Relaxed structures: Fm-3m SrF2(111) on R-3m RbSmO2(0001)

3 cells of SrF2(111) on 4 of RbSmO2(0001), with [11-2] along [1-210]; the film is strained by +1.0% and +1.0% in the plane and −0.9% along its normal. The learned potential PET-MAD placed the film on the substrate, for up to three pairs of terminations. DFT then relaxed up to 6 Å on each side of the interface, with the rest of the substrate held and the rest of the film rigid, and the same atoms of each slab alone.

The interface (36 F, 24 O, 12 Rb, 12 Sm and 18 Sr atoms), relaxed in r2SCAN+rVV10:
102
Lattice="-7.1441 0 0 3.572 -6.1869 0 0 0 53.76" pbc="T T F"
Rb -1.916 -3.172 6.84
Rb -3.702 -0.078 6.84
O -0.075 -4.167 8.65
O -1.861 -1.074 8.65
O -3.53 -4.099 8.771
O -5.316 -1.005 8.771
Sm 1.796 -5.149 9.723
Sm 0.011 -2.055 9.723
Sm -1.805 -5.165 9.859
Sm -3.591 -2.072 9.859
O 0.021 -6.173 10.948
O -1.765 -3.08 10.948
O 1.744 -3.116 10.896
O -0.042 -0.023 10.896
Rb -3.572 -4.125 12.981
Rb 0 -4.125 12.981
Rb -5.358 -1.031 12.981
Rb -1.786 -1.031 12.981
O -1.786 -5.156 15.054
O 1.786 -5.156 15.054
O -3.572 -2.062 15.054
O 0 -2.062 15.054
Sm -1.786 -3.094 16.233
Sm 1.786 -3.094 16.233
Sm -3.572 0 16.233
Sm 0 0 16.233
O -3.572 -4.125 17.412
O 0 -4.125 17.412
O -5.358 -1.031 17.412
O -1.786 -1.031 17.412
Rb -1.786 -5.156 19.484
Rb 1.786 -5.156 19.484
Rb -3.572 -2.062 19.484
Rb 0 -2.062 19.484
O -1.822 -3.121 21.524
O -3.613 -0.03 21.529
O -3.521 -6.169 21.599
O -5.312 -3.069 21.599
Sm 0.008 -4.127 22.648
Sm -1.775 -1.036 22.649
Sm -3.588 -4.141 22.834
Sm -5.375 -1.048 22.829
O 1.729 -5.195 23.825
O -0.064 -2.105 23.829
O -1.699 -5.108 23.973
O -3.479 -2.025 23.97
Rb 0.139 -6.125 25.697
Rb -1.646 -3.031 25.707
F 0.125 -6.141 28.755
F -3.424 -4.063 28.819
F 0.093 -2.034 28.814
Sr -2.273 -6.147 29.559
Sr 1.324 -4.071 29.563
Sr -2.26 -2.018 29.611
F 2.495 -6.136 30.398
F -1.059 -4.097 30.4
F -4.643 -2.006 30.397
F -2.265 -6.144 32.033
F 1.318 -4.077 32.035
F -2.259 -2.02 32.054
Sr 2.506 -6.138 32.867
Sr -1.066 -4.086 32.864
Sr -4.645 -2.017 32.868
F 0.122 -6.143 33.675
F -3.45 -4.08 33.675
F 0.122 -2.018 33.675
F 2.503 -6.142 35.353
F -1.069 -4.079 35.353
F -4.641 -2.017 35.353
Sr 0.122 -6.142 36.167
Sr -3.45 -4.08 36.167
Sr 0.122 -2.017 36.167
F -2.259 -6.143 36.98
F 1.313 -4.08 36.98
F -2.259 -2.018 36.98
F 0.121 -6.142 38.658
F -3.451 -4.079 38.658
F 0.121 -2.017 38.658
Sr -2.259 -6.142 39.471
Sr 1.313 -4.08 39.471
Sr -2.259 -2.017 39.471
F 2.504 -6.143 40.284
F -1.068 -4.08 40.284
F -4.64 -2.018 40.284
F -2.26 -6.142 41.963
F 1.312 -4.079 41.963
F -2.26 -2.017 41.963
Sr 2.5 -6.141 42.779
Sr -1.072 -4.079 42.779
Sr -4.644 -2.017 42.779
F 0.123 -6.141 43.6
F -3.449 -4.079 43.6
F 0.123 -2.016 43.6
F 2.506 -6.141 45.246
F -1.066 -4.079 45.246
F -4.638 -2.017 45.246
Sr 0.124 -6.142 46.065
Sr -3.448 -4.079 46.065
Sr 0.124 -2.017 46.065
F -2.255 -6.139 46.856
F 1.317 -4.077 46.856
F -2.255 -2.014 46.856

The strained slab of Fm-3m SrF2(111) alone (36 F and 18 Sr atoms), relaxed in r2SCAN+rVV10:
54
Lattice="-7.1441 0 0 3.572 -6.1869 0 0 0 32" pbc="T T F"
F 0.125 -6.149 6.958
F -3.447 -4.086 6.958
F 0.125 -2.024 6.958
Sr -2.257 -6.148 7.753
Sr 1.315 -4.086 7.753
Sr -2.257 -2.023 7.753
F 2.507 -6.148 8.574
F -1.065 -4.085 8.574
F -4.637 -2.023 8.574
F -2.257 -6.146 10.217
F 1.315 -4.084 10.217
F -2.257 -2.022 10.217
Sr 2.506 -6.146 11.044
Sr -1.066 -4.084 11.044
Sr -4.638 -2.021 11.044
F 0.125 -6.146 11.861
F -3.447 -4.083 11.861
F 0.125 -2.021 11.861
F 2.505 -6.145 13.539
F -1.067 -4.082 13.539
F -4.639 -2.02 13.539
Sr 0.125 -6.145 14.353
Sr -3.447 -4.083 14.353
Sr 0.125 -2.02 14.353
F -2.257 -6.146 15.165
F 1.316 -4.083 15.165
F -2.257 -2.021 15.165
F 0.124 -6.145 16.844
F -3.448 -4.082 16.844
F 0.124 -2.02 16.844
Sr -2.257 -6.145 17.658
Sr 1.315 -4.083 17.658
Sr -2.257 -2.02 17.658
F 2.506 -6.146 18.47
F -1.066 -4.083 18.47
F -4.638 -2.021 18.47
F -2.257 -6.145 20.149
F 1.315 -4.082 20.149
F -2.257 -2.02 20.149
Sr 2.503 -6.144 20.965
Sr -1.069 -4.082 20.965
Sr -4.641 -2.02 20.965
F 0.126 -6.144 21.786
F -3.446 -4.082 21.786
F 0.126 -2.019 21.786
F 2.508 -6.144 23.433
F -1.064 -4.082 23.433
F -4.636 -2.02 23.433
Sr 0.127 -6.145 24.251
Sr -3.445 -4.082 24.251
Sr 0.127 -2.02 24.251
F -2.252 -6.142 25.042
F 1.32 -4.08 25.042
F -2.252 -2.017 25.042
